Relaxed surfaces of LaRuOsSi2 (I-4m2)

Miller indices refer to the conventional cell with roughly a = 4.2 Å, c = 10.0 Å. A slab's termination, or an adsorbate's site, needn't be the most stable one. Unless it was free, the lattice is the bulk crystal's, which may come from another functional.

A (001) slab (6 La, 6 Os, 6 Ru and 12 Si atoms), relaxed in r2SCAN:
30
Lattice="5.9869 0 0 0 5.9869 0 0 0 30.6451" pbc="T T F"
La 0 0 8.19
Si 2.993 0 9.267
Si 0 2.993 9.267
Ru 1.519 1.519 10.344
Ru 4.468 4.468 10.344
Os 4.47 1.516 10.353
Os 1.517 4.471 10.353
Si 0 0 11.439
Si 2.993 2.993 11.489
La 2.993 0 12.809
La 0 2.993 12.808
Si 0 0 14.215
Si 2.993 2.993 14.236
Os 1.495 1.497 15.323
Ru 4.491 1.497 15.323
Ru 1.496 4.49 15.323
Os 4.491 4.49 15.323
Si 2.993 0 16.409
Si 0 2.993 16.431
La 0 0 17.837
La 2.993 2.993 17.836
Si 2.993 0 19.156
Si 0 2.993 19.207
Ru 1.519 1.475 20.301
Os 4.47 1.477 20.293
Os 1.517 4.51 20.293
Ru 4.468 4.512 20.301
Si 0 0 21.378
Si 2.993 2.993 21.379
La 0 2.993 22.456

A (001) slab (3 La, 3 Os, 3 Ru and 6 Si atoms), relaxed in r2SCAN with the first 5 atoms held:
15
Lattice="4.2334 0 0 0 4.2334 0 0 0 29.2409" pbc="T T F"
La 2.117 2.117 12.822
Si 0 0 14.226
Ru 2.117 0 15.323
Os 0 2.117 15.323
Si 2.117 2.117 16.419
La 0 0 8.085
Si 2.117 2.117 9.146
Os 2.117 0 10.293
Ru 0 2.117 10.298
Si 0 0 11.432
La 0 0 17.857
Si 2.117 2.117 19.244
Os 2.117 0 20.311
Ru 0 2.117 20.302
Si 0 0 21.282
